Relaxed structures from a DFT study of interstitial Cl in Zn2SnO4 (P4122)

They can include metastable forms and reference structures, such as a clean host or a free molecule. Learned potentials proposed many of the starting structures, and made any amorphous part.

A periodic cell (ClO64Sn16Zn32, charge -1), relaxed in r2SCAN:
113
Lattice="6.133 6.133 -8.6148 6.133 -6.133 -8.6148 -6.133 6.133 -8.6148" pbc="T T T"
Zn 4.721 6.117 -23.65
O 4.517 3.2 -21.608
Zn 6.086 4.727 -21.498
O 4.514 6.043 -21.544
O 7.662 3.198 -21.435
Zn 4.551 7.676 -20.45
O 2.856 4.537 -19.446
O 6.162 4.57 -19.386
O 2.91 1.568 -19.28
O 9.1 1.614 -19.298
Sn 7.618 3.152 -19.311
O 2.897 7.704 -19.291
Zn 4.514 4.572 -18.298
Zn 6.066 0.489 -17.826
O 8.696 3.56 -17.542
O 1.473 2.884 -17.302
O 1.521 6.166 -17.277
O 1.533 9.031 -17.321
Zn 0.005 1.303 -17.168
Sn 3 1.454 -17.195
Sn 9.251 1.525 -17.198
O 4.537 6.2 -17.181
Sn 3.016 7.537 -17.224
O 10.677 0.045 -17.129
O 4.172 3.1 -17.072
Cl 6.666 2.4 -16.822
Zn 1.552 4.524 -16.16
Zn 1.505 10.677 -16.166
O 3.167 7.707 -15.164
O 3.158 1.543 -15.134
O 9.314 1.599 -15.121
Sn 4.698 3.044 -15.071
Zn -1.4 6.106 -15.077
Zn 4.735 6.118 -15.085
O -0.098 7.685 -15.123
Sn -1.47 9.185 -15.064
O 9.316 -1.586 -14.956
Zn 4.746 0.018 -15.038
O -0.077 1.503 -14.999
Sn -1.385 3.049 -15.018
O -0.041 4.574 -14.974
O 3.184 4.56 -14.99
O 6.075 4.59 -15.008
O -0.092 10.671 -15.01
O 5.867 1.514 -14.504
Zn 1.523 7.722 -13.993
Zn 7.687 1.539 -13.939
Zn 1.549 1.579 -13.948
O 4.516 -2.94 -13.049
Sn 2.984 -1.443 -13.014
O 4.492 -0.123 -12.96
O -1.58 3.214 -12.951
O 4.506 3.254 -12.977
Sn 3.056 4.681 -12.962
O 4.542 6.082 -12.987
Sn 9.148 -1.465 -12.889
Zn 6.054 -1.388 -12.883
O 1.479 -0.065 -12.914
Zn -0.024 4.802 -12.878
Zn 6.106 4.754 -12.921
O -1.595 6.075 -12.947
O 1.575 6.066 -12.929
O 7.658 -2.948 -12.818
O 7.656 -0.105 -12.826
O 1.521 3.242 -12.807
O 7.709 3.213 -12.818
Zn 4.569 1.541 -11.939
Zn -1.586 7.706 -11.85
O 2.883 -1.42 -11.02
O 2.936 4.573 -10.882
Zn 1.672 6.209 -10.933
O 0.153 7.668 -10.904
O 6.084 -1.615 -10.779
Zn 1.384 0.046 -10.818
Sn 7.516 3.038 -10.774
O -3.261 4.544 -10.845
O 6.162 4.554 -10.812
Sn 7.491 -3.085 -10.739
Zn 7.413 -0.055 -10.744
O 6.146 1.542 -10.72
O 0.045 1.608 -10.722
O 2.915 1.632 -10.704
Sn 1.415 3.118 -10.745
O 0.048 4.662 -10.731
Zn -1.673 4.425 -9.73
Zn 4.55 4.597 -9.67
Zn 4.371 -1.662 -9.607
O 1.758 6.069 -8.754
O 1.527 0.121 -8.68
O 1.56 2.946 -8.693
O -4.593 6.163 -8.664
O 4.519 0.05 -8.553
Zn 6.082 1.346 -8.615
Zn -0.032 1.376 -8.63
Sn 3.049 1.452 -8.635
O -1.607 2.881 -8.54
O 4.531 2.936 -8.521
O -1.725 6.074 -8.547
O 4.827 -3.332 -8.428
Zn 1.62 -1.472 -7.519
Zn 1.579 4.554 -7.507
O -0.082 1.562 -6.52
O 3.168 1.578 -6.546
Sn -1.456 3.057 -6.478
O -2.967 4.524 -6.434
O -0.086 4.566 -6.444
O 3.245 -1.575 -6.333
Zn 1.526 1.555 -5.375
Sn 3.049 -1.443 -4.295
O 1.553 -0.067 -4.255
Zn -1.533 1.574 -3.28
Zn 1.359 -0.014 -2.152
O 0.042 1.51 -2.13

A periodic cell (ClO160Sn40Zn80, charge -1), relaxed in r2SCAN:
281
Lattice="6.133 12.266 -8.6148 6.133 12.266 8.6148 12.266 -6.133 -8.6148" pbc="T T T"
Zn 17.036 6.141 -15.057
O 18.354 7.713 -15.124
O 16.798 3.194 -12.967
O 16.83 6.076 -12.966
O 16.811 9.337 -12.999
Sn 15.326 4.691 -12.91
O 13.834 6.094 -12.877
Zn 18.401 10.876 -12.906
O 13.842 9.34 -12.843
O 19.876 9.313 -12.713
Zn 16.853 7.693 -11.844
O 15.15 4.592 -10.851
Zn 13.59 0.043 -10.809
O 14.951 1.672 -10.827
Sn 13.57 3.122 -10.796
O 12.254 4.645 -10.847
Zn 13.658 6.152 -10.776
Sn 13.7 9.198 -10.774
O 12.326 10.692 -10.837
O 15.186 10.692 -10.85
O 18.447 10.74 -10.778
Zn 19.788 12.283 -10.772
O 12.214 1.593 -10.712
O 12.32 7.706 -10.72
O 15.195 7.723 -10.687
O 18.431 7.707 -10.658
Sn 19.796 9.219 -10.691
O 18.463 13.844 -10.708
O 21.324 13.85 -10.663
Zn 10.675 4.585 -9.682
Zn 16.846 4.604 -9.75
Zn 10.712 10.678 -9.707
Zn 16.822 10.72 -9.683
O 13.822 0.062 -8.704
Sn 15.335 1.462 -8.742
O 13.794 2.96 -8.741
O 13.824 6.2 -8.668
O 7.707 9.059 -8.687
O 13.837 9.062 -8.705
O 7.689 12.302 -8.694
O 13.832 12.327 -8.679
O 19.963 12.34 -8.655
O 19.975 15.208 -8.687
Zn 12.278 -4.755 -8.606
Zn 12.276 1.377 -8.614
O 10.69 6.193 -8.556
O 16.818 6.191 -8.569
Zn 12.263 7.505 -8.621
Zn 18.39 7.485 -8.59
Sn 9.191 7.562 -8.607
Sn 15.326 7.567 -8.616
O 10.719 12.297 -8.625
Zn 12.252 13.646 -8.639
Zn 18.394 13.649 -8.611
Sn 15.329 13.702 -8.614
Sn 21.459 13.715 -8.586
O 10.707 0.043 -8.544
O 10.67 2.935 -8.529
O 10.689 9.042 -8.538
O 16.806 9.069 -8.53
O 16.827 12.334 -8.549
O 16.816 15.202 -8.531
Zn 13.796 -1.568 -7.563
Zn 13.82 10.706 -7.553
Zn 7.697 4.592 -7.513
Zn 13.84 4.556 -7.547
Zn 7.688 10.717 -7.526
Zn 19.953 10.732 -7.518
Zn 19.966 16.856 -7.522
O 15.331 1.829 -6.668
O 9.388 13.664 -6.581
O 9.346 -4.554 -6.544
Sn 10.836 -3.065 -6.457
O 9.354 1.568 -6.523
O 12.199 1.564 -6.517
Sn 10.846 3.07 -6.466
Zn 10.898 6.132 -6.463
Zn 17.003 6.136 -6.457
O 6.078 7.704 -6.497
O 9.339 7.707 -6.541
O 12.213 7.694 -6.517
O 15.464 7.724 -6.547
O 18.323 7.698 -6.51
Sn 10.835 9.188 -6.463
Sn 16.957 9.207 -6.468
Zn 10.912 12.237 -6.505
Zn 17.013 12.277 -6.458
O 12.201 13.805 -6.533
O 18.33 13.844 -6.51
O 15.455 13.859 -6.544
O 21.593 13.85 -6.522
Sn 10.79 15.291 -6.469
Sn 16.96 15.341 -6.459
Zn 17.021 18.408 -6.474
O 9.33 -1.584 -6.37
O 12.182 -1.554 -6.402
Zn 10.897 0.001 -6.442
O 9.356 4.555 -6.384
O 12.219 4.568 -6.408
O 15.482 4.631 -6.377
Sn 4.697 9.197 -6.41
O 6.074 10.701 -6.394
O 9.355 10.677 -6.406
O 12.216 10.683 -6.416
O 15.459 10.693 -6.382
O 18.324 10.708 -6.412
O 15.47 16.833 -6.385
O 21.607 16.83 -6.37
O 18.325 16.851 -6.427
O 12.412 16.581 -6.21
Zn 7.7 1.55 -5.389
Zn 13.844 1.573 -5.419
Zn 7.694 7.719 -5.358
Zn 13.829 7.68 -5.389
Zn 13.796 13.819 -5.392
Zn 7.75 13.914 -5.408
Zn 19.945 13.852 -5.355
Zn 19.969 19.96 -5.393
O 4.546 3.199 -4.391
O 10.706 3.208 -4.393
O 16.814 3.173 -4.418
O 4.552 6.056 -4.364
O 10.721 6.075 -4.367
O 16.809 9.339 -4.398
O 10.705 9.354 -4.398
O 10.741 12.214 -4.352
O 16.812 12.21 -4.373
O 16.787 15.489 -4.396
O 16.781 18.358 -4.374
Zn 6.141 -1.38 -4.308
Sn 9.202 -1.434 -4.305
O 7.704 -0.061 -4.254
O 10.707 -0.066 -4.344
O 13.851 -0.05 -4.268
Sn 9.219 4.701 -4.317
Sn 15.34 4.691 -4.308
Zn 6.134 4.767 -4.312
Zn 12.282 4.754 -4.31
O 7.723 6.063 -4.295
O 16.84 6.065 -4.346
O 7.766 9.402 -4.267
Sn 15.321 10.831 -4.314
Zn 6.14 10.899 -4.298
Sn 9.218 10.889 -4.347
Zn 12.271 10.873 -4.308
Zn 18.381 10.886 -4.313
O 19.934 12.197 -4.288
O 7.715 12.255 -4.269
O 10.67 15.405 -4.35
O 19.891 15.54 -4.265
Sn 9.153 16.907 -4.305
Sn 15.289 16.972 -4.322
Zn 18.381 17.078 -4.337
O 13.749 18.335 -4.309
O 7.743 3.196 -4.246
O 13.844 3.21 -4.212
O 13.845 6.075 -4.244
O 13.845 9.33 -4.222
O 19.95 9.329 -4.248
O 13.828 12.206 -4.246
O 10.715 18.252 -4.242
O 13.878 15.409 -4.139
Zn 12.223 16.696 -4.115
Zn 16.786 13.826 -3.253
Zn 4.576 1.563 -3.233
Zn 10.722 1.562 -3.238
Zn 10.737 7.701 -3.246
Zn 16.84 7.693 -3.241
Zn 10.7 13.779 -3.169
Zn 10.686 19.959 -3.2
Zn 16.84 19.96 -3.226
Zn 4.553 7.561 -3.042
O 2.889 4.515 -2.271
O 6.402 7.781 -2.307
O 9.12 10.748 -2.259
Zn 7.507 -0.006 -2.155
Sn 7.592 3.053 -2.182
O 6.247 4.552 -2.248
O 9.076 4.563 -2.247
O 12.332 4.579 -2.201
O 15.206 4.552 -2.231
Zn 13.661 6.137 -2.155
Zn 7.547 6.154 -2.2
Sn 19.816 9.189 -2.17
Sn 7.669 9.273 -2.186
O 6.234 10.739 -2.217
O 12.341 10.697 -2.197
O 15.196 10.69 -2.24
O 18.444 10.7 -2.222
Zn 7.519 12.312 -2.177
O 9.051 16.824 -2.219
O 15.167 16.852 -2.238
Zn 13.62 18.402 -2.163
O 2.915 1.554 -2.1
O 6.208 1.563 -2.128
O 9.08 1.573 -2.074
Sn 13.701 3.078 -2.143
O 9.137 7.733 -2.066
O 12.344 7.7 -2.099
O 15.204 7.712 -2.067
O 18.444 7.692 -2.109
Sn 13.713 9.198 -2.15
Zn 13.643 12.262 -2.147
O 12.332 13.832 -2.057
Sn 13.739 15.314 -2.071
O 12.338 16.8 -2.113
O 12.32 19.965 -2.093
O 15.178 19.969 -2.073
Sn 13.693 21.471 -2.133
O 15.19 13.822 -2.033
O 9.047 13.854 -2.032
Zn 4.581 4.621 -1.194
O 4.56 6.615 -1.168
Zn 10.711 4.583 -1.082
Zn 16.843 4.57 -1.051
Zn 10.735 10.705 -1.064
Zn 16.842 10.71 -1.081
Zn 10.674 16.842 -1.034
Zn 6.079 7.531 -0.199
O 1.568 2.894 -0.108
O 7.717 2.925 -0.111
O 13.837 6.198 -0.052
O 7.74 9.083 -0.113
O 13.851 9.058 -0.08
Sn 3.074 1.398 -0.031
O 7.652 6.207 -0.042
Zn 12.262 7.508 -0.008
Sn 9.184 7.57 -0.008
Sn 15.342 7.566 0.003
O 4.594 9.089 0.029
O 7.699 12.32 -0.04
O 13.835 12.316 -0.037
Zn 12.27 13.629 0.028
Sn 9.194 13.688 0.025
Sn 15.348 13.673 0.033
O 7.709 15.195 -0.03
O 13.866 15.183 -0.025
O 13.822 18.46 -0.047
Zn 12.257 19.781 0.024
O 4.562 2.887 0.053
O 10.685 6.196 0.052
O 16.84 6.193 0.065
O 10.699 9.062 0.087
O 16.82 9.065 0.085
O 10.702 12.319 0.072
O 10.682 15.183 0.101
O 10.69 18.467 0.075
O 10.69 21.328 0.115
Zn 7.715 4.542 1.045
Cl 4.245 5.596 1.11
Zn 7.676 10.694 1.075
Zn 13.831 10.695 1.08
O 9.372 7.712 2.061
O 12.216 7.704 2.097
O 6.217 7.849 2.065
Sn 4.67 9.21 2.102
Sn 10.85 9.208 2.148
O 9.342 13.833 2.089
O 12.207 13.83 2.111
O 6.058 10.708 2.203
O 9.334 10.675 2.245
O 12.214 10.708 2.212
Zn 10.888 12.266 2.164
Sn 10.834 15.332 2.164
O 9.336 16.815 2.232
O 12.204 16.833 2.21
Zn 10.889 18.411 2.182
O 2.798 3.932 2.433
Zn 5.662 6.185 2.749
Zn 7.681 13.818 3.227
Zn 7.835 7.79 3.27
O 10.681 9.334 4.22
Sn 9.207 10.845 4.315
Zn 6.126 10.874 4.294
O 10.709 12.204 4.255
Sn 9.177 16.961 4.296
O 7.715 9.361 4.416
O 7.693 12.199 4.356
O 6.178 10.689 6.405
O 9.06 10.678 6.379
Zn 7.492 12.262 6.45

A periodic cell (ClO160Sn40Zn80, charge +1), relaxed in r2SCAN:
281
Lattice="6.133 12.266 -8.6148 6.133 12.266 8.6148 12.266 -6.133 -8.6148" pbc="T T T"
Zn 17.043 6.113 -15.151
O 18.325 7.717 -15.123
O 16.648 6.101 -13.166
O 16.749 9.395 -13.081
O 16.843 3.218 -13.004
Sn 15.277 4.625 -12.965
O 13.843 6.102 -12.884
Zn 18.398 10.846 -12.897
O 13.941 9.226 -12.813
Zn 15.735 7.814 -12.479
Cl 17.742 7.047 -11.623
O 15.203 4.551 -10.889
O 15.165 10.676 -10.866
Zn 13.644 -0.002 -10.767
Sn 13.704 3.065 -10.758
O 12.323 4.563 -10.829
O 12.282 10.727 -10.841
O 18.492 10.666 -10.804
Zn 19.777 12.284 -10.78
O 12.333 1.567 -10.711
O 15.2 1.58 -10.688
Zn 13.574 6.134 -10.738
O 12.254 7.714 -10.689
O 15.011 7.697 -10.668
Sn 13.612 9.23 -10.711
O 18.458 13.826 -10.713
O 21.331 13.839 -10.686
O 18.692 7.723 -10.383
Zn 10.702 4.566 -9.687
Zn 16.871 4.568 -9.728
Zn 10.674 10.708 -9.672
Zn 16.837 10.68 -9.709
O 13.841 0.058 -8.67
O 13.854 2.927 -8.696
O 13.838 6.183 -8.651
O 7.711 9.051 -8.689
O 13.836 9.063 -8.663
O 7.691 12.317 -8.651
O 13.832 12.314 -8.669
O 19.976 12.312 -8.671
O 19.976 15.178 -8.699
Zn 12.269 -4.751 -8.614
O 10.716 0.054 -8.558
Zn 12.277 1.371 -8.612
Sn 15.343 1.43 -8.616
O 10.701 6.179 -8.556
O 16.842 6.18 -8.567
Zn 12.269 7.491 -8.589
Sn 9.204 7.556 -8.616
Sn 15.34 7.559 -8.621
O 16.836 12.303 -8.573
Zn 12.267 13.636 -8.607
Zn 18.404 13.625 -8.617
Sn 15.34 13.682 -8.619
Sn 21.472 13.69 -8.618
O 10.701 2.923 -8.528
O 16.819 9.043 -8.533
O 10.689 9.055 -8.531
O 10.695 12.32 -8.549
O 16.827 15.178 -8.532
Zn 18.465 7.421 -8.422
Zn 19.939 16.825 -7.559
Zn 13.831 -1.557 -7.54
Zn 7.702 4.566 -7.533
Zn 13.829 4.566 -7.528
Zn 7.708 10.693 -7.532
Zn 13.831 10.714 -7.519
Zn 19.979 10.724 -7.501
O 9.303 -4.511 -6.551
Sn 10.831 -3.022 -6.515
Zn 10.908 0.012 -6.452
O 9.351 1.573 -6.539
O 12.219 1.567 -6.514
O 15.476 1.571 -6.546
Sn 10.843 3.065 -6.459
Zn 10.885 6.121 -6.455
O 6.083 7.693 -6.508
O 9.351 7.699 -6.547
O 12.213 7.682 -6.509
O 15.481 7.699 -6.546
O 18.338 7.691 -6.452
Sn 4.708 9.184 -6.47
Sn 10.851 9.185 -6.467
Sn 16.959 9.2 -6.461
Zn 10.892 12.259 -6.454
Zn 17.024 12.255 -6.465
O 9.328 13.835 -6.524
O 12.209 13.822 -6.51
O 15.479 13.828 -6.548
O 18.342 13.818 -6.522
O 21.613 13.829 -6.542
Sn 10.833 15.319 -6.453
Sn 16.969 15.318 -6.462
Zn 16.978 18.368 -6.478
O 12.224 -1.557 -6.394
O 9.323 -1.532 -6.408
O 9.344 4.546 -6.372
O 15.473 4.547 -6.371
O 6.092 4.566 -6.391
O 12.213 4.563 -6.403
Zn 16.982 6.117 -6.44
O 6.086 10.691 -6.387
O 9.354 10.668 -6.381
O 12.211 10.694 -6.402
O 15.478 10.69 -6.374
O 18.344 10.688 -6.405
O 12.205 16.821 -6.405
O 15.467 16.805 -6.383
O 18.338 16.828 -6.401
O 21.582 16.765 -6.409
Zn 19.837 19.921 -5.512
Zn 13.833 1.546 -5.386
Zn 7.705 1.564 -5.392
Zn 7.708 7.663 -5.396
Zn 13.835 7.679 -5.389
Zn 13.833 13.815 -5.392
Zn 19.957 13.794 -5.399
Zn 7.674 13.8 -5.35
O 4.569 3.201 -4.365
O 10.697 3.2 -4.389
O 16.826 3.199 -4.391
O 10.705 6.058 -4.36
O 16.83 6.064 -4.35
O 10.717 9.311 -4.395
O 16.828 9.335 -4.39
O 10.724 12.191 -4.355
O 16.848 12.202 -4.359
O 10.691 15.465 -4.383
O 16.823 15.467 -4.394
O 10.709 18.337 -4.37
O 16.824 18.335 -4.37
Zn 6.104 -1.379 -4.309
Sn 9.18 -1.379 -4.331
O 7.659 -0.066 -4.259
O 10.714 -0.058 -4.348
O 13.829 -0.079 -4.251
Sn 9.205 4.686 -4.302
Zn 12.274 4.747 -4.308
Sn 15.333 4.685 -4.299
Zn 6.144 4.753 -4.293
O 4.578 6.072 -4.349
O 13.838 6.064 -4.253
Zn 6.193 10.799 -4.315
Sn 9.246 10.794 -4.316
Sn 15.346 10.833 -4.304
Zn 12.292 10.879 -4.313
Zn 18.411 10.879 -4.307
O 13.847 12.204 -4.254
Sn 9.21 16.968 -4.316
Zn 12.27 17.012 -4.306
Sn 15.327 16.953 -4.312
Zn 18.377 17.022 -4.304
O 13.832 18.33 -4.252
O 7.718 3.191 -4.219
O 13.849 3.191 -4.22
O 7.71 6.063 -4.245
O 7.748 9.301 -4.225
O 13.859 9.331 -4.232
O 19.988 9.335 -4.209
O 7.753 12.156 -4.227
O 19.976 12.198 -4.249
O 7.733 15.445 -4.157
O 19.939 15.443 -4.228
O 13.847 15.459 -4.223
Zn 4.569 1.549 -3.209
Zn 10.715 1.563 -3.232
Zn 4.583 7.684 -3.224
Zn 10.719 7.668 -3.235
Zn 16.849 7.691 -3.235
Zn 10.75 13.812 -3.234
Zn 16.854 13.822 -3.235
Zn 16.804 19.946 -3.234
Zn 10.712 19.951 -3.235
Sn 7.568 3.052 -2.15
Sn 13.7 3.059 -2.15
O 6.193 4.548 -2.199
O 9.062 4.537 -2.233
O 2.932 4.551 -2.22
O 12.328 4.559 -2.206
O 15.19 4.551 -2.23
Zn 13.643 6.125 -2.159
Sn 7.597 9.139 -2.158
Sn 13.708 9.193 -2.166
O 9.127 10.624 -2.235
O 6.271 10.662 -2.201
O 12.344 10.696 -2.211
O 15.201 10.683 -2.239
O 18.465 10.697 -2.206
Zn 13.664 12.262 -2.154
Sn 13.719 15.322 -2.15
O 12.347 16.822 -2.206
O 15.204 16.814 -2.241
O 9.138 16.875 -2.229
Zn 13.647 18.393 -2.152
Zn 7.51 0.003 -2.147
O 2.923 1.567 -2.052
O 6.191 1.555 -2.091
O 9.061 1.561 -2.075
Zn 7.51 6.103 -2.143
O 6.198 7.671 -2.099
O 9.078 7.671 -2.067
O 12.332 7.694 -2.108
O 15.196 7.703 -2.076
O 18.459 7.696 -2.094
Sn 19.836 9.197 -2.141
Zn 7.77 12.153 -2.059
O 12.346 13.824 -2.09
O 15.213 13.837 -2.067
Sn 7.711 15.414 -2.078
O 12.319 19.953 -2.093
O 15.175 19.966 -2.067
Sn 13.685 21.455 -2.144
O 9.129 13.842 -2.029
Zn 4.581 4.562 -1.063
Zn 10.707 4.552 -1.083
Zn 16.834 4.567 -1.083
Zn 10.757 10.694 -1.056
Zn 16.842 10.721 -1.093
Zn 10.77 16.844 -1.044
O 1.572 2.923 -0.072
O 7.715 2.908 -0.082
O 13.826 6.192 -0.051
O 7.719 9.035 -0.083
O 13.833 9.056 -0.093
O 13.845 12.321 -0.057
O 13.862 15.187 -0.078
Sn 3.06 1.427 0.02
O 7.694 6.172 -0.05
O 10.693 6.169 0.046
O 16.825 6.193 0.05
Zn 6.135 7.5 0.002
Sn 9.195 7.538 0.006
Zn 12.243 7.5 -0.037
Sn 15.321 7.569 -0.012
O 7.78 12.29 0.005
Zn 12.293 13.641 0.014
Sn 15.349 13.691 0.003
O 7.796 15.205 -0.026
O 13.838 18.447 -0.049
Zn 12.278 19.764 0.006
O 4.551 2.916 0.094
O 4.571 6.185 0.057
O 10.676 9.048 0.084
O 4.562 9.062 0.076
O 16.815 9.06 0.057
O 10.738 12.307 0.082
Sn 9.258 13.697 0.052
O 10.732 15.193 0.112
O 10.713 18.456 0.074
O 10.696 21.32 0.081
Zn 7.682 4.554 1.071
Zn 7.699 10.654 1.103
Zn 13.815 10.704 1.063
O 12.137 7.676 2.046
Zn 4.762 6.127 2.149
O 6.075 7.697 2.097
O 9.319 7.702 2.074
Sn 4.7 9.194 2.15
Sn 10.799 9.198 2.148
O 9.362 13.841 2.111
O 12.219 13.821 2.115
O 3.204 4.542 2.24
O 6.069 10.701 2.207
O 12.214 10.666 2.23
Zn 10.905 12.26 2.182
Sn 10.858 15.332 2.185
Zn 10.897 18.393 2.169
O 9.335 10.685 2.255
O 9.36 16.819 2.261
Zn 7.677 7.68 3.238
Zn 7.712 13.819 3.275
O 10.697 9.332 4.225
Sn 9.194 10.823 4.324
Zn 6.131 10.882 4.31
O 10.685 12.204 4.265
Sn 9.214 16.961 4.329
O 7.709 9.329 4.398
O 7.695 12.194 4.378
O 6.187 10.694 6.413
O 9.048 10.676 6.389
Zn 7.504 12.259 6.475
